Relaxed structures: I4/mcm W5Si3(110) on F-43m InP(110)

3 cells of W5Si3(110) on 4 of InP(110), with [1-11] along [1-1-2]; the film is strained by +0.2% and −2.4% in the plane and +0.9% along its normal. The learned potential PET-MAD placed the film on the substrate, for up to three pairs of terminations. DFT then relaxed up to 6 Å on each side of the interface, with the rest of the substrate held and the rest of the film rigid, and the same atoms of each slab alone.

The interface (44 In, 44 P, 36 Si and 60 W atoms), relaxed in r2SCAN+rVV10:
184
Lattice="4.162 5.886 0 -12.4861 5.886 0 0 0 50.4" pbc="T T F"
P -6.245 4.235 7.376
P -2.083 4.235 7.376
P 2.079 4.235 7.376
P -6.245 10.121 7.376
In -8.327 5.468 8.037
In -4.165 5.468 8.037
In -0.003 5.468 8.037
In -8.327 11.354 8.037
In -2.079 2.93 9.596
In -10.403 8.816 9.596
In -6.24 8.816 9.596
In -2.079 8.816 9.596
P 0.002 1.466 9.696
P -8.322 7.352 9.696
P -4.16 7.352 9.696
P 0.002 7.352 9.696
P -6.242 4.383 11.73
P -2.08 4.383 11.73
P 2.082 4.383 11.73
P -6.242 10.269 11.73
In -8.322 5.865 11.79
In -4.16 5.865 11.79
In 0.002 5.865 11.79
In -8.322 11.752 11.79
P 0 1.472 13.836
In -6.243 2.943 13.836
In -2.081 2.943 13.836
In 2.081 2.943 13.836
P -8.324 7.357 13.836
P -4.162 7.357 13.836
P 0 7.357 13.836
In -6.243 8.829 13.836
In 0 0 15.917
P -6.243 4.415 15.917
P -2.081 4.415 15.917
P 2.081 4.415 15.917
In -8.324 5.886 15.917
In -4.162 5.886 15.917
In 0 5.886 15.917
P -6.243 10.301 15.917
P 0 1.472 17.998
In -6.243 2.943 17.998
In -2.081 2.943 17.998
In 2.081 2.943 17.998
P -8.324 7.357 17.998
P -4.162 7.357 17.998
P 0 7.357 17.998
In -6.243 8.829 17.998
In 0 0 20.079
P -6.243 4.415 20.079
P -2.081 4.415 20.079
P 2.081 4.415 20.079
In -8.324 5.886 20.079
In -4.162 5.886 20.079
In 0 5.886 20.079
P -6.243 10.301 20.079
P 0 1.472 22.16
In -6.243 2.943 22.16
In -2.081 2.943 22.16
In 2.081 2.943 22.16
P -8.324 7.357 22.16
P -4.162 7.357 22.16
P 0 7.357 22.16
In -6.243 8.829 22.16
P -6.211 4.417 24.235
P 2.115 4.427 24.249
In -8.345 5.809 24.21
In -4.14 5.921 24.235
P -6.303 10.284 24.243
In -0.01 0.081 24.254
P -2.089 4.405 24.267
In 0.012 5.861 24.258
In -6.273 8.612 26.144
P 0.208 1.657 26.279
In -2.051 2.845 26.29
P -4.013 7.463 26.292
P -8.383 7.167 26.369
P -0.003 7.291 26.423
In -6.111 3.178 26.532
In -10.131 9.117 26.576
In -4.802 5.573 27.804
In 3.651 5.666 27.822
P -2.607 4.067 28.57
P -6.48 9.452 28.572
In -8.417 6.247 28.753
In 0.107 6.324 28.782
P -6.66 3.688 29.365
P 1.65 3.691 29.398
Si -1.773 2.682 30.251
Si -4.585 6.769 30.328
W -4.797 9.625 30.342
Si -7.402 10.784 30.281
W -4.377 3.952 30.371
W -2.087 5.544 30.448
W 2.611 5.9 30.404
W 0.655 1.671 30.482
W -7.03 8.005 30.45
W 0.09 4.244 31.304
W -6.582 5.424 31.294
W -9.574 6.168 31.34
W -2.591 8.083 31.312
W -9.289 9.257 31.306
W 0.387 7.367 31.375
W -2.489 3.815 32.648
W -1.101 1.874 32.734
Si 1.472 2.19 32.743
Si -5.096 3.487 32.731
Si -8.245 4.158 32.714
Si 1.854 5.454 32.724
W -3.919 5.766 32.705
Si -7.845 7.378 32.74
W -5.254 7.756 32.713
W -6.675 9.709 32.671
Si -1.336 6.146 32.754
W -8.064 11.645 32.752
W 0.156 4.224 34.059
W -6.547 5.384 34.07
W -9.587 6.166 34.075
W 0.401 7.362 34.079
W -2.633 8.147 34.073
W -9.329 9.311 34.074
Si -1.818 2.864 35.017
Si -4.588 6.759 35.015
Si -7.361 10.659 35.027
W 0.668 1.658 35.121
W -4.304 4.005 35.12
W -2.102 5.588 35.111
W 2.627 5.974 35.139
W -7.079 7.936 35.108
W -4.877 9.513 35.125
Si -6.674 3.817 36.134
Si 1.651 3.817 36.134
Si -8.061 5.779 36.134
Si 0.263 5.779 36.134
Si -9.448 7.741 36.134
Si -1.124 7.741 36.134
W -2.931 2.049 37.152
W -0.706 3.622 37.15
W -10.417 5.584 37.15
W -5.706 5.973 37.152
W -3.48 7.546 37.15
W -8.481 9.897 37.152
Si -0.43 0.875 37.255
Si -3.204 4.799 37.255
Si -5.979 8.723 37.255
W 1.527 2.257 38.185
W -5.162 3.414 38.184
W -8.184 4.219 38.185
W 1.775 5.376 38.184
W -1.248 6.181 38.185
W -7.936 7.338 38.184
W -1.124 1.855 39.527
W -2.511 3.818 39.527
W -12.223 5.78 39.527
W -3.898 5.779 39.527
W -5.286 7.742 39.527
W -6.673 9.703 39.527
Si 0.068 4.168 39.561
Si -6.474 5.424 39.562
Si -9.644 6.13 39.561
Si 0.462 7.386 39.562
Si -2.707 8.091 39.561
Si -9.249 9.348 39.562
W 1.489 2.229 40.955
W -5.121 3.442 40.954
W -8.222 4.191 40.955
W 1.816 5.404 40.954
W -1.285 6.153 40.955
W -7.895 7.366 40.954
Si -0.428 0.876 41.937
W -2.924 2.05 41.908
W -0.701 3.622 41.91
Si -3.203 4.8 41.937
W -10.413 5.584 41.91
W -5.699 5.974 41.908
W -3.476 7.546 41.91
Si -5.977 8.724 41.937
W -8.474 9.898 41.908
Si -6.671 3.817 43.034
Si 1.656 3.818 43.039
Si -8.055 5.78 43.039
Si 0.266 5.78 43.034
Si -9.446 7.742 43.034
Si -1.119 7.742 43.039

The strained slab of I4/mcm W5Si3(110) alone (36 Si and 60 W atoms), relaxed in r2SCAN+rVV10:
96
Lattice="4.162 5.886 0 -12.4861 5.886 0 0 0 25.92" pbc="T T F"
Si -1.813 2.864 6.535
Si -4.588 6.788 6.535
Si -7.363 10.712 6.535
W 0.635 1.654 6.812
W -4.263 4.074 6.812
W -2.139 5.578 6.812
W 2.674 6.036 6.812
W -7.037 7.998 6.812
W -4.914 9.502 6.812
W 0.181 4.254 7.615
W -6.582 5.399 7.614
W -9.531 6.216 7.614
W 0.355 7.36 7.614
W -2.594 8.178 7.614
W -9.357 9.322 7.614
W -1.128 1.886 9.031
W -2.498 3.842 9.032
W -12.21 5.804 9.032
W -3.903 5.81 9.031
W -5.273 7.766 9.032
W -6.677 9.733 9.031
Si 1.459 2.229 9.056
Si -5.085 3.498 9.056
Si -8.253 4.191 9.056
Si 1.852 5.461 9.056
Si -1.316 6.153 9.056
Si -7.86 7.423 9.056
W 0.141 4.235 10.368
W -6.542 5.417 10.368
W -9.57 6.197 10.368
W 0.394 7.379 10.368
W -2.633 8.159 10.368
W -9.317 9.341 10.368
Si -1.813 2.863 11.341
Si -4.588 6.787 11.341
Si -7.363 10.711 11.341
W 0.682 1.683 11.436
W -4.308 4.045 11.436
W -2.093 5.607 11.435
W 2.628 6.007 11.436
W -7.083 7.969 11.436
W -4.868 9.531 11.436
Si -6.669 3.845 12.446
Si 1.655 3.845 12.447
Si -8.056 5.807 12.447
Si 0.268 5.807 12.446
Si -9.444 7.769 12.446
Si -1.12 7.769 12.447
W -2.927 2.077 13.465
W -0.701 3.65 13.462
W -10.412 5.611 13.462
W -5.701 6.001 13.465
W -3.476 7.574 13.462
W -8.476 9.925 13.465
Si -0.425 0.903 13.567
Si -3.2 4.827 13.567
Si -5.975 8.751 13.567
W 1.532 2.284 14.498
W -5.157 3.441 14.497
W -8.18 4.247 14.498
W 1.779 5.403 14.497
W -1.243 6.209 14.498
W -7.932 7.365 14.497
W -1.119 1.883 15.839
W -2.507 3.846 15.839
W -12.218 5.808 15.839
W -3.894 5.807 15.839
W -5.281 7.77 15.839
W -6.668 9.731 15.839
Si 0.072 4.195 15.873
Si -6.47 5.452 15.875
Si -9.639 6.157 15.873
Si 0.467 7.414 15.875
Si -2.703 8.119 15.873
Si -9.245 9.376 15.875
W 1.494 2.257 17.267
W -5.116 3.47 17.267
W -8.218 4.219 17.267
W 1.821 5.432 17.267
W -1.281 6.181 17.267
W -7.891 7.394 17.267
Si -0.423 0.903 18.249
W -2.92 2.078 18.221
W -0.697 3.649 18.222
Si -3.198 4.827 18.249
W -10.408 5.611 18.222
W -5.695 6.002 18.221
W -3.471 7.573 18.222
Si -5.973 8.751 18.249
W -8.469 9.925 18.221
Si -6.667 3.845 19.347
Si 0.27 5.807 19.347
Si -9.441 7.769 19.347
Si 1.66 3.846 19.352
Si -8.051 5.808 19.352
Si -1.114 7.77 19.352

The interface (44 In, 44 P, 36 Si and 60 W atoms), relaxed in r2SCAN+rVV10:
184
Lattice="4.162 5.886 0 -12.4861 5.886 0 0 0 50.4" pbc="T T F"
P -6.245 4.235 7.197
P -2.083 4.235 7.197
P 2.079 4.235 7.197
P -6.245 10.121 7.197
In -8.327 5.468 7.858
In -4.165 5.468 7.858
In -0.003 5.468 7.858
In -8.327 11.354 7.858
In -2.079 2.93 9.418
In -10.403 8.816 9.418
In -6.24 8.816 9.418
In -2.079 8.816 9.418
P 0.002 1.466 9.518
P -8.322 7.352 9.518
P -4.16 7.352 9.518
P 0.002 7.352 9.518
P -6.242 4.383 11.551
P -2.08 4.383 11.551
P 2.082 4.383 11.551
In -8.322 5.865 11.611
In -4.16 5.865 11.611
In 0.002 5.865 11.611
P -6.242 10.269 11.551
In -8.322 11.752 11.611
P 0 1.472 13.657
In -6.243 2.943 13.657
In -2.081 2.943 13.657
In 2.081 2.943 13.657
P -8.324 7.357 13.657
P -4.162 7.357 13.657
P 0 7.357 13.657
In -6.243 8.829 13.657
In 0 0 15.739
P -6.243 4.415 15.739
P -2.081 4.415 15.739
P 2.081 4.415 15.739
In -8.324 5.886 15.739
In -4.162 5.886 15.739
In 0 5.886 15.739
P -6.243 10.301 15.739
P 0 1.472 17.82
In -6.243 2.943 17.82
In -2.081 2.943 17.82
In 2.081 2.943 17.82
P -8.324 7.357 17.82
P -4.162 7.357 17.82
P 0 7.357 17.82
In -6.243 8.829 17.82
In 0 0 19.901
P -6.243 4.415 19.901
P -2.081 4.415 19.901
P 2.081 4.415 19.901
In -8.324 5.886 19.901
In -4.162 5.886 19.901
In 0 5.886 19.901
P -6.243 10.301 19.901
P 0 1.472 21.982
In -6.243 2.943 21.982
In -2.081 2.943 21.982
In 2.081 2.943 21.982
P -8.324 7.357 21.982
P -4.162 7.357 21.982
P 0 7.357 21.982
In -6.243 8.829 21.982
P -6.289 4.399 24.039
In -4.169 5.8 24.007
In -8.355 5.897 24.05
In 4.126 5.875 24.044
P -2.056 4.394 24.088
P 2.085 4.354 24.093
In 0.041 5.863 24.097
P -6.265 10.316 24.05
In -2.076 8.626 25.941
P -0.071 1.435 26.138
P -8.294 7.32 26.135
P -4.241 7.295 26.051
In -6.254 8.825 26.105
In -2.119 2.984 26.225
P 0.035 7.309 26.215
In -10.413 8.72 26.178
P -6.114 3.954 28.139
P 1.528 4.62 28.057
In -8.299 11.642 28.148
P -2.174 4.626 28.217
In -4.34 5.953 28.174
In -8.162 5.86 28.28
P -6.12 10.119 28.266
In -0.41 6.497 28.669
Si 0.834 3.189 29.593
Si -10.187 7.208 29.63
Si -3.364 9.109 29.683
W 1.951 5.409 30.499
W -5.701 9.071 30.525
Si -2.556 2.253 30.606
W -5.107 3.374 30.568
W -2.852 4.874 30.552
Si -5.447 6.296 30.574
W -0.115 1.077 30.68
W -7.891 7.377 30.737
Si -8.105 10.085 30.688
W -0.342 6.817 31.508
W -0.633 3.658 31.605
W -7.36 4.878 31.588
W -10.328 5.617 31.636
W -3.405 7.459 31.577
W -10.091 8.815 31.622
Si -5.844 2.885 32.938
Si 1.074 4.953 32.931
W -4.692 5.215 32.923
Si -2.076 5.58 32.923
W -1.893 1.321 33.01
Si 0.682 1.656 32.998
W -3.279 3.265 32.978
W 3.647 5.224 33.023
Si -8.642 6.851 33.036
W -6.061 7.174 32.994
W -7.46 9.146 33.035
Si -4.886 9.447 32.953
W -0.611 3.688 34.32
W -7.333 4.815 34.314
W -10.358 5.601 34.343
W -0.388 6.801 34.337
W -3.381 7.564 34.329
W -10.114 8.764 34.367
Si -2.585 2.29 35.287
Si -5.351 6.185 35.274
Si -8.145 10.128 35.311
W -0.088 1.11 35.389
W -5.086 3.462 35.388
W -2.862 5.034 35.389
W 1.851 5.424 35.388
W -7.861 7.386 35.388
W -5.637 8.958 35.389
Si 0.881 3.267 36.404
Si -8.831 5.229 36.404
Si -0.507 5.229 36.404
Si -10.218 7.191 36.404
Si -1.894 7.191 36.404
Si -3.281 9.153 36.404
W -1.475 3.071 37.42
W -6.476 5.423 37.422
W -4.25 6.995 37.42
W 0.461 7.385 37.422
W -9.251 9.347 37.422
W -7.025 10.919 37.42
Si -3.974 4.249 37.525
Si 2.962 6.211 37.525
Si -6.749 8.173 37.525
W 0.757 1.706 38.457
W -5.931 2.864 38.456
W 1.006 4.826 38.456
W -2.017 5.63 38.457
W -8.705 6.788 38.456
W -4.792 9.554 38.457
W -1.889 1.302 39.805
W -3.286 3.268 39.804
Si -0.69 3.601 39.815
Si -7.255 4.891 39.817
W -4.663 5.226 39.805
W 3.651 5.23 39.804
Si -10.402 5.563 39.815
Si -0.318 6.853 39.817
W -6.06 7.192 39.804
Si -3.465 7.525 39.815
Si -10.03 8.815 39.817
W -7.438 9.15 39.805
W 0.775 1.635 41.216
W -5.945 2.934 41.217
W 0.992 4.896 41.217
W -2 5.559 41.216
W -8.72 6.858 41.217
W -4.774 9.483 41.216
W -1.433 3.05 42.133
W -6.505 5.441 42.134
W -4.208 6.974 42.133
W 0.432 7.403 42.134
W -9.28 9.365 42.134
W -6.982 10.898 42.133
Si -3.971 4.245 42.246
Si 2.965 6.208 42.246
Si -6.746 8.169 42.246
Si 0.884 3.265 43.209
Si -8.827 5.227 43.209
Si -1.89 7.189 43.209

The strained slab of I4/mcm W5Si3(110) alone (36 Si and 60 W atoms), relaxed in r2SCAN+rVV10:
96
Lattice="4.162 5.886 0 -12.4861 5.886 0 0 0 26.88" pbc="T T F"
Si -0.504 5.018 6.661
Si -10.216 6.98 6.661
Si -3.279 8.942 6.661
Si -2.585 2.075 7.546
Si -5.36 5.999 7.546
Si -8.134 9.923 7.546
W -0.045 0.885 7.746
W -5.125 3.264 7.746
W -2.82 4.809 7.746
W 1.812 5.227 7.746
W -7.9 7.189 7.746
W -5.594 8.733 7.746
W -0.547 3.381 8.619
W -7.397 4.692 8.62
W -10.258 5.343 8.619
W -0.461 6.655 8.62
W -3.322 7.305 8.619
W -10.172 8.617 8.62
W -1.908 1.096 10.003
Si 0.686 1.415 10.045
W -3.262 3.054 10.003
Si 1.08 4.697 10.044
W -4.683 5.02 10.003
Si -2.088 5.339 10.045
Si -8.631 6.659 10.044
W -6.037 6.978 10.003
Si -1.695 8.621 10.044
W -7.457 8.944 10.003
Si -4.863 9.263 10.045
W -8.811 10.902 10.003
W -0.626 3.445 11.365
W -7.319 4.628 11.365
W -10.338 5.407 11.365
W -0.382 6.59 11.365
W -3.401 7.369 11.365
W -10.094 8.552 11.365
Si -2.585 2.075 12.319
Si -5.36 5.998 12.319
Si -8.135 9.922 12.319
W -0.085 0.899 12.423
W -5.084 3.251 12.421
W -2.86 4.823 12.423
W 1.853 5.213 12.421
W -7.859 7.175 12.421
W -5.635 8.747 12.423
Si 0.883 3.056 13.438
Si -8.829 5.018 13.438
Si -0.504 5.018 13.438
Si -10.216 6.98 13.438
Si -1.892 6.98 13.438
Si -3.279 8.942 13.438
W -1.473 2.861 14.454
W -6.474 5.212 14.456
W -4.248 6.785 14.454
W 0.463 7.174 14.456
W -9.248 9.136 14.456
W -7.023 10.709 14.454
Si -3.972 4.038 14.559
Si 2.965 6 14.559
Si -6.747 7.962 14.559
W 0.76 1.495 15.491
W 1.008 4.615 15.49
W -2.015 5.419 15.491
W -8.703 6.577 15.49
W -1.766 8.539 15.49
W -4.79 9.343 15.491
W -1.887 1.091 16.839
W -3.284 3.058 16.838
Si -0.688 3.39 16.849
W -4.661 5.016 16.839
Si -10.399 5.352 16.849
W -6.058 6.982 16.838
Si -3.463 7.314 16.849
W -7.436 8.94 16.839
W -8.833 10.906 16.838
Si -7.253 4.68 16.851
Si -0.316 6.642 16.851
Si -10.028 8.604 16.851
W 0.777 1.424 18.25
W 0.994 4.685 18.25
W -1.998 5.348 18.25
W -8.717 6.647 18.25
W -1.781 8.609 18.25
W -4.772 9.272 18.25
W -1.431 2.84 19.167
W -6.503 5.23 19.168
W -4.206 6.764 19.167
W 0.434 7.192 19.168
W -9.278 9.154 19.168
W -6.98 10.688 19.167
Si -3.969 4.035 19.28
Si 2.968 5.997 19.28
Si -6.744 7.959 19.28
Si 0.887 3.054 20.243
Si -8.825 5.016 20.243
Si -1.888 6.978 20.243

The interface (44 In, 44 P, 36 Si and 60 W atoms), relaxed in r2SCAN+rVV10:
184
Lattice="4.162 5.886 0 -12.4861 5.886 0 0 0 50.4" pbc="T T F"
P -6.245 4.235 7.398
P -2.083 4.235 7.398
P 2.079 4.235 7.398
P -6.245 10.121 7.398
In -8.327 5.468 8.059
In -4.165 5.468 8.059
In -0.003 5.468 8.059
In -8.327 11.354 8.059
In -2.079 2.93 9.618
In -10.403 8.816 9.618
In -6.24 8.816 9.618
In -2.079 8.816 9.618
P 0.002 1.466 9.718
P -8.322 7.352 9.718
P -4.16 7.352 9.718
P 0.002 7.352 9.718
P -6.242 4.383 11.752
P -2.08 4.383 11.752
P 2.082 4.383 11.752
In -8.322 5.865 11.812
In -4.16 5.865 11.812
In 0.002 5.865 11.812
P -6.242 10.269 11.752
In -8.322 11.752 11.812
P 0 1.472 13.858
In -6.243 2.943 13.858
In -2.081 2.943 13.858
In 2.081 2.943 13.858
P -8.324 7.357 13.858
P -4.162 7.357 13.858
P 0 7.357 13.858
In -6.243 8.829 13.858
In 0 0 15.939
P -6.243 4.415 15.939
P -2.081 4.415 15.939
P 2.081 4.415 15.939
In -8.324 5.886 15.939
In -4.162 5.886 15.939
In 0 5.886 15.939
P -6.243 10.301 15.939
P 0 1.472 18.02
In -6.243 2.943 18.02
In -2.081 2.943 18.02
In 2.081 2.943 18.02
P -8.324 7.357 18.02
P -4.162 7.357 18.02
P 0 7.357 18.02
In -6.243 8.829 18.02
In 0 0 20.101
P -6.243 4.415 20.101
P -2.081 4.415 20.101
P 2.081 4.415 20.101
In -8.324 5.886 20.101
In -4.162 5.886 20.101
In 0 5.886 20.101
P -6.243 10.301 20.101
P 0 1.472 22.182
In -6.243 2.943 22.182
In -2.081 2.943 22.182
In 2.081 2.943 22.182
P -8.324 7.357 22.182
P -4.162 7.357 22.182
P 0 7.357 22.182
In -6.243 8.829 22.182
P -6.224 4.468 24.199
In -8.347 5.844 24.174
In -0.018 5.831 24.201
In -0.004 0.035 24.336
P 2.087 4.424 24.251
In -4.071 5.834 24.26
P -6.259 10.285 24.28
P -2.046 4.287 24.404
P -8.32 7.431 26.126
In -6.271 2.962 26.217
P -0.045 7.423 26.182
In 2.045 2.9 26.291
P -4.061 7.301 26.349
In -6.15 8.746 26.326
P 0.036 1.405 26.545
In -2.067 2.895 26.686
In -0.288 5.742 28.019
In -8.341 5.768 27.955
P -5.991 4.634 28.104
P 2.062 4.721 28.062
P -6.034 10.019 28.499
In -12.157 5.774 28.627
In -4.138 6.378 28.745
P -2.238 4.264 29.015
Si -5.224 2.634 30.256
Si -6.521 4.626 30.282
Si 1.781 4.609 30.276
Si -7.856 6.68 30.303
Si 0.428 6.704 30.297
Si -9.294 8.57 30.285
Si -5.827 9.577 31.034
W -2.784 2.957 31.231
Si -0.293 1.73 31.32
W -0.646 4.484 31.252
W -5.481 6.801 31.34
Si -3.066 5.663 31.426
W -10.325 6.465 31.398
W -3.363 8.343 31.36
W -8.319 10.771 31.358
W 1.634 3.086 32.332
W -4.995 4.254 32.314
W -8.116 4.995 32.288
W 1.941 6.288 32.307
W -1.099 6.984 32.34
W -7.724 8.252 32.32
W 0.411 0.751 33.723
Si -3.534 2.353 33.694
W -0.974 2.699 33.691
W -2.381 4.656 33.722
Si 0.194 4.995 33.685
Si -6.321 6.26 33.695
W -3.734 6.639 33.749
Si -9.488 6.98 33.707
W -5.174 8.579 33.685
Si -2.594 8.947 33.715
Si -9.081 10.208 33.707
W -6.513 10.546 33.683
W 1.692 3.105 35.063
W -5.03 4.26 35.062
W -8.027 5.062 35.057
W 1.898 6.221 35.058
W -1.082 7.017 35.078
W -7.806 8.183 35.078
Si -0.289 1.716 36.01
Si -3.063 5.64 36.01
Si -5.838 9.564 36.01
W -2.786 2.893 36.112
W -0.563 4.465 36.114
W -10.274 6.427 36.114
W -5.561 6.817 36.112
W -3.337 8.389 36.114
W -8.336 10.741 36.112
Si -5.144 2.698 37.129
Si -6.531 4.66 37.129
Si 1.793 4.66 37.129
Si -7.918 6.622 37.129
Si 0.406 6.622 37.129
Si -9.306 8.584 37.129
W -1.399 0.93 38.144
W 0.824 2.503 38.141
W -8.887 4.465 38.141
W -4.174 4.854 38.144
W -1.95 6.427 38.141
W -6.949 8.778 38.144
Si -1.675 3.681 38.231
Si -11.386 5.643 38.231
Si -4.45 7.605 38.231
W -3.622 2.3 39.187
W 0.276 5.056 39.191
W -6.397 6.224 39.187
W -9.436 7.018 39.191
W -2.499 8.98 39.191
W -9.171 10.148 39.187
W 0.411 0.73 40.533
W -0.988 2.704 40.529
Si 1.615 3.062 40.524
Si -4.958 4.293 40.525
W -2.363 4.654 40.533
Si -8.096 5.024 40.524
Si 1.978 6.255 40.525
W -3.762 6.628 40.529
Si -1.16 6.987 40.524
Si -7.733 8.216 40.525
W -5.138 8.578 40.533
W -6.537 10.552 40.529
W -3.563 2.342 41.906
W 0.219 5.014 41.907
W -6.337 6.266 41.906
W -9.492 6.976 41.907
W -2.556 8.938 41.907
W -9.112 10.19 41.906
W -1.326 0.98 42.76
W 0.753 2.448 42.756
W -8.958 4.41 42.756
W -4.101 4.904 42.76
W -2.021 6.372 42.756
W -6.875 8.828 42.76
Si -1.673 3.678 43.009
Si -11.384 5.64 43.009
Si -4.447 7.602 43.009

The strained slab of I4/mcm W5Si3(110) alone (36 Si and 60 W atoms), relaxed in r2SCAN+rVV10:
96
Lattice="4.162 5.886 0 -12.4861 5.886 0 0 0 25.92" pbc="T T F"
Si -5.11 2.672 6.618
Si -6.497 4.633 6.592
Si 1.827 4.634 6.618
Si -7.884 6.596 6.618
Si 0.44 6.596 6.592
Si -9.272 8.557 6.592
Si -0.254 1.691 7.604
Si -3.029 5.615 7.604
Si -5.804 9.539 7.604
W -2.735 2.858 7.724
W -0.548 4.447 7.724
W -10.259 6.409 7.724
W -5.51 6.782 7.724
W -3.323 8.371 7.724
W -8.284 10.706 7.724
W 1.69 3.039 8.674
W -4.973 4.266 8.675
W -8.021 5.001 8.674
W 1.963 6.228 8.675
W -1.085 6.963 8.674
W -7.748 8.19 8.675
W 0.423 0.711 10.051
Si -3.511 2.329 10.05
W -0.932 2.67 10.051
W -2.351 4.635 10.051
Si 0.227 4.975 10.05
Si -6.286 6.254 10.05
W -3.706 6.594 10.051
Si -9.484 6.937 10.05
W -5.126 8.559 10.051
Si -2.547 8.899 10.05
Si -9.06 10.178 10.05
W -6.481 10.518 10.051
W 1.719 3.068 11.401
W -5.002 4.237 11.401
W -7.993 5.03 11.401
W 1.934 6.199 11.401
W -1.056 6.992 11.401
W -7.777 8.161 11.401
Si -0.255 1.69 12.354
Si -3.03 5.614 12.354
Si -5.805 9.538 12.354
W -2.753 2.867 12.457
W -0.529 4.439 12.459
W -10.241 6.401 12.459
W -5.528 6.791 12.457
W -3.304 8.363 12.459
W -8.302 10.715 12.457
Si -5.11 2.672 13.473
Si -6.498 4.634 13.473
Si 1.826 4.634 13.473
Si -7.885 6.596 13.473
Si 0.439 6.596 13.473
Si -9.272 8.558 13.473
W -1.366 0.904 14.488
W 0.858 2.477 14.485
W -8.854 4.439 14.485
W -4.141 4.828 14.488
W -1.917 6.401 14.485
W -6.915 8.752 14.488
Si -1.642 3.655 14.575
Si -11.353 5.617 14.575
Si -4.417 7.579 14.575
W -3.589 2.274 15.531
W 0.309 5.03 15.535
W -6.363 6.198 15.531
W -9.402 6.992 15.535
W -2.466 8.954 15.535
W -9.138 10.122 15.531
W 0.444 0.704 16.878
W -0.954 2.678 16.873
Si 1.648 3.036 16.868
Si -4.925 4.266 16.869
W -2.33 4.628 16.878
Si -8.063 4.998 16.868
Si 2.011 6.229 16.869
W -3.729 6.601 16.873
Si -1.126 6.961 16.868
Si -7.7 8.191 16.869
W -5.105 8.552 16.878
W -6.504 10.525 16.873
W -3.53 2.316 18.25
W -6.304 6.24 18.25
W -9.079 10.164 18.25
W 0.252 4.988 18.251
W -9.459 6.95 18.251
W -2.523 8.912 18.251
W -1.293 0.954 19.104
W 0.787 2.422 19.1
W -8.925 4.384 19.1
W -4.067 4.878 19.104
W -1.988 6.346 19.1
W -6.842 8.802 19.104
Si -1.64 3.652 19.353
Si -11.351 5.614 19.353
Si -4.414 7.576 19.353
